Relaxed surfaces of TlBaSnTaO6 (F-43m)

Miller indices refer to the conventional cell with roughly a = 8.2 Å. A slab's termination, or an adsorbate's site, needn't be the most stable one. Unless it was free, the lattice is the bulk crystal's, which may come from another functional.

A (111) slab (3 Ba, 18 O, 3 Sn, 3 Ta and 3 Tl atoms), relaxed in r2SCAN with the first 10 atoms held:
30
Lattice="5.7838 0 0 -2.8919 5.0089 0 0 0 28.7867" pbc="T T F"
Sn 0 3.339 12.622
O 0 1.634 13.828
Tl 2.892 1.67 13.803
O -1.477 4.192 13.828
O 1.477 4.192 13.828
Ta 0 0 14.984
O 1.415 0.817 16.139
O 4.369 0.817 16.139
O 2.892 3.375 16.139
Ba 0 3.339 16.164
Sn 0 0 7.949
Tl 0 3.34 9.008
O 1.456 0.841 9.206
O 4.327 0.84 9.205
O 2.892 3.327 9.205
Ta 2.892 1.67 10.216
Ba 0.001 0 11.45
O 2.893 0.023 11.445
O 1.467 2.492 11.446
O 4.318 2.492 11.444
Sn 2.889 1.669 17.289
O 1.388 2.598 18.319
O 2.6 0.052 18.61
O 4.267 2.506 18.669
Tl -2.426 4.747 19.278
Ta 0.197 3.152 19.751
O 1.665 4.172 20.514
O 0.401 1.561 20.711
Ba 3.188 1.444 21.015
O -1.053 3.929 20.984

A (110) slab (4 Ba, 24 O, 4 Sn, 4 Ta and 4 Tl atoms), relaxed in r2SCAN:
40
Lattice="5.7838 0 0 0 8.1795 0 0 0 27.3052" pbc="T T F"
Tl 0 1.797 7.614
O 1.48 0.007 7.998
O 4.304 0.007 7.998
O 2.892 5.833 8.796
O 2.892 2.208 9.119
Ba 0 6.399 9.13
Ta 2.892 0.301 9.159
Sn 2.892 4.115 9.624
O 1.514 0.002 10.726
O 4.27 0.002 10.726
O 1.347 3.996 10.8
O 4.437 3.996 10.8
Sn 0 0.003 12.128
O 0 6.063 12.199
Tl 2.892 6.235 12.161
Ba 2.892 1.984 12.287
O 0 2.067 12.288
Ta 0 4.051 12.253
O 1.42 4.062 13.638
O 4.364 4.062 13.638
O 1.472 8.152 13.667
O 4.311 8.152 13.667
Ba 0 6.073 15.018
O 2.892 6.157 15.017
O 2.892 1.974 15.106
Tl 0 2.146 15.144
Ta 2.892 8.14 15.052
Sn 2.892 4.093 15.177
O 1.545 8.086 16.505
O 4.238 8.086 16.505
O 1.378 4.092 16.579
O 4.406 4.092 16.579
Sn 0 0.025 17.681
Ta 0 4.391 18.147
Ba 2.892 2.309 18.175
O 0 6.298 18.186
O 0 1.744 18.509
O 1.412 4.097 19.307
O 4.372 4.097 19.307
Tl 2.892 5.887 19.691

A (100) slab (3 Ba, 18 O, 3 Sn, 3 Ta and 3 Tl atoms), relaxed in r2SCAN with the first 10 atoms held:
30
Lattice="5.7838 0 0 0 5.7838 0 0 0 26.0684" pbc="T T F"
Tl 2.892 0 12.034
Ba 0 2.892 12.034
O 2.892 2.892 11.99
O 0 0 12.078
Ta 0 0 14.079
O 1.415 1.415 14.079
O 4.369 1.415 14.079
Sn 2.892 2.892 14.079
O 1.415 4.369 14.079
O 4.369 4.369 14.079
Tl 0 2.892 7.715
O 0 0 7.907
Ba 2.892 0 7.952
O 2.892 2.892 8.018
Sn 0 0 9.89
Ta 2.892 2.892 9.892
O 1.475 1.478 9.999
O 4.309 1.478 9.999
O 1.475 4.306 9.999
O 4.309 4.306 9.999
O 0 0 16.142
Ba 2.892 0 16.112
Tl 0 2.892 16.132
O 2.892 2.892 16.242
Sn 0 0 18.145
Ta 2.892 2.892 18.104
O 1.515 1.464 18.307
O 4.268 1.464 18.307
O 1.515 4.32 18.307
O 4.268 4.32 18.307

A (210) slab (6 Ba, 36 O, 6 Sn, 6 Ta and 6 Tl atoms), relaxed in r2SCAN with the first 20 atoms held:
60
Lattice="8.1795 0 0 -4.0897 9.145 0 0 0 25.9186" pbc="T T F"
Ta 0 0 11.597
O 2.001 0 11.597
Sn 4.09 0 11.597
O 6.179 0 11.597
O 0 4.592 11.558
O 4.09 4.553 11.637
O 0 1.79 12.492
O 4.09 1.868 12.532
Ba -2.045 6.401 12.512
Tl 2.045 6.401 12.512
Sn 0 3.658 13.426
O 2.089 3.658 13.426
Ta 4.09 3.658 13.426
O 6.091 3.658 13.426
O 4.09 8.25 13.387
O 0 8.211 13.466
Tl 2.045 0.914 14.341
Ba 6.135 0.914 14.341
O 4.09 5.448 14.321
O 0 5.526 14.361
O 5.074 1.184 7.124
O 2.096 1.669 7.712
Sn 0.03 1.97 7.924
Tl -2.011 6.91 7.905
O -0.053 6.591 7.982
O 4.198 6.683 8.003
Ta 3.861 1.95 8.195
Ba 2.037 8.28 8.712
O 4.044 3.74 8.772
O 0.206 3.77 8.944
O 4.055 0.917 9.738
O 2.021 5.64 9.668
O 0.006 0.924 9.803
O -1.983 5.528 9.77
Ta 0.088 5.491 9.809
Sn 4.083 5.529 9.809
O 0.022 7.308 10.63
Tl 6.175 2.767 10.716
O 4.096 7.369 10.721
Ba 1.982 2.723 10.835
O 4.078 2.738 15.154
O 0.024 2.796 15.271
Ta 0.004 7.191 15.301
Sn 4.089 7.254 15.284
O -1.991 7.353 15.254
O 1.999 7.365 15.281
O 0.01 9.081 16.309
O 4.051 9.106 16.337
Ba 2.161 4.668 16.807
Sn 4.095 1.818 16.948
Ta -0.022 1.922 16.912
O 6.202 1.657 17.006
O 0.026 6.491 17.037
O 4.041 6.494 17.147
O 1.947 1.584 17.167
Ba -2.079 7.993 17.823
Tl 2.133 8.137 17.946
O 0 3.241 18.174
O 4.046 3.283 18.192
Tl 6.008 4.448 18.69

A (311) slab (15 Ba, 90 O, 15 Sn, 15 Ta and 15 Tl atoms), relaxed in r2SCAN with the first 48 atoms held:
150
Lattice="12.9329 0 0 -1.2933 12.8681 0 0 0 28.1178" pbc="T T F"
Ta 6.466 1.95 12.216
Ta 10.346 6.239 12.216
Ta 1.293 10.528 12.216
Tl 0 0 12.832
O 6.466 0.042 12.819
O 8.365 2.14 12.819
Tl 3.88 4.289 12.832
O 10.346 4.331 12.819
O 12.244 6.43 12.819
O 1.293 8.621 12.819
Tl 7.76 8.579 12.832
O 3.191 10.719 12.819
O 1.926 2.157 12.872
O 5.806 6.447 12.872
O 9.686 10.736 12.872
Sn 10.346 2.34 13.449
Sn 1.293 6.629 13.449
Sn 5.173 10.918 13.449
O 5.834 2.522 14.026
O 9.714 6.811 14.026
O 0.661 11.101 14.026
O 10.346 0.348 14.079
Ba 3.88 0.39 14.066
O 12.328 2.539 14.079
O 1.293 4.637 14.079
Ba 7.76 4.679 14.066
O 3.275 6.828 14.079
O 5.173 8.927 14.079
Ba 11.64 8.969 14.066
O 7.155 11.118 14.079
Ta 1.293 2.73 14.682
Ta 5.173 7.019 14.682
Ta 9.053 11.308 14.682
O 1.293 0.822 15.285
Tl 7.76 0.78 15.299
O 3.191 2.92 15.285
O 9.686 2.937 15.338
O 5.173 5.111 15.285
Tl 11.64 5.069 15.299
O 0.633 7.227 15.338
O 7.071 7.21 15.285
Tl 2.587 9.359 15.299
O 9.053 9.401 15.285
O 4.513 11.516 15.338
O 10.951 11.499 15.285
Sn 5.173 3.12 15.915
Sn 9.053 7.409 15.915
Sn 0 11.698 15.915
Tl 1.566 2.489 7.749
Tl 9.325 11.065 7.748
Tl 5.442 6.775 7.75
O 12.443 0.442 8.127
O 3.39 4.733 8.127
O 7.269 9.021 8.129
Sn 7.876 0.675 8.511
Sn 11.755 4.965 8.512
Sn 2.703 9.255 8.512
O 3.125 1.072 9.102
O 7.005 5.366 9.103
O 10.887 9.651 9.1
O 9.786 0.885 9.205
O 11.739 3.043 9.206
Ba 5.146 3.148 9.16
O 0.732 5.175 9.205
O 2.684 7.333 9.205
Ba 9.022 7.433 9.159
O 4.613 9.463 9.208
O 6.566 11.622 9.206
Ba -0.027 11.727 9.158
Ta 11.678 1.136 9.654
Ta 2.624 5.426 9.654
Ta 6.505 9.715 9.656
Tl 9.065 3.497 10.274
Tl 0.009 7.791 10.262
Tl 3.89 12.083 10.268
O 7.082 1.39 10.405
O 10.965 5.684 10.407
O 1.908 9.97 10.408
O 0.591 1.33 10.503
O 2.614 3.569 10.501
O 4.47 5.622 10.502
O 6.497 7.86 10.508
O 8.353 9.909 10.505
O 10.375 12.146 10.503
Sn 2.584 1.563 10.965
Sn 6.463 5.852 10.968
Sn 10.345 10.14 10.962
O 4.572 1.755 11.648
O 10.978 1.767 11.622
Ba 0.023 3.878 11.583
O 6.467 3.851 11.645
O 1.925 6.058 11.623
O 8.455 6.052 11.649
Ba 3.904 8.168 11.583
O 5.81 10.346 11.626
O 1.293 12.43 11.649
Ba 7.783 12.46 11.583
O 10.352 8.146 11.655
O -0.602 10.332 11.655
Ba 11.51 1.287 16.425
Ba 2.602 5.471 16.4
Ba 6.392 9.812 16.411
O 0.656 3.323 16.46
O 4.578 7.561 16.494
O 8.465 11.884 16.521
O 7.094 3.364 16.602
O 9.087 5.489 16.607
O 1.951 11.855 16.624
O 5.135 1.159 16.654
O -0.054 9.761 16.707
O 10.87 7.859 16.816
Ta 0.221 7.765 17.33
Ta 3.834 12.063 17.292
Ta 8.885 3.635 17.351
O 8.165 8.104 17.67
O -0.725 12.54 17.66
O 4.402 3.798 17.764
O -0.097 5.894 17.767
O 2.033 7.931 17.843
O 8.896 1.695 17.917
O 3.912 10.094 17.88
O 5.758 12.372 17.87
Tl 2.582 1.457 18.015
O 10.878 3.852 17.952
Tl 10.783 9.679 18.057
Sn -0.047 3.867 18.236
Sn 4.063 8.094 18.335
Sn 7.74 12.538 18.274
O -0.182 2.011 18.945
O 3.215 12.583 18.95
O 8.251 4.316 18.961
O 1.746 4.359 19.019
O -0.461 8.304 18.963
O 7.554 10.65 19.047
Ba 6.153 1.94 19.168
O 3.892 6.294 19.224
Ba 10.305 6.306 19.165
O 5.85 8.31 19.242
O 10.712 0.038 19.262
Ta 12.673 0.071 19.346
Ta 7.821 8.802 19.342
Ba 1.126 10.817 19.333
Ta 3.634 4.265 19.407
O 11.401 10.964 19.51
O 9.619 8.815 19.808
O 3.674 2.643 20.199
Tl 6.526 5.879 20.151
O 5.371 4.317 20.467
O 7.969 7.184 20.551
O -0.255 12.841 20.587
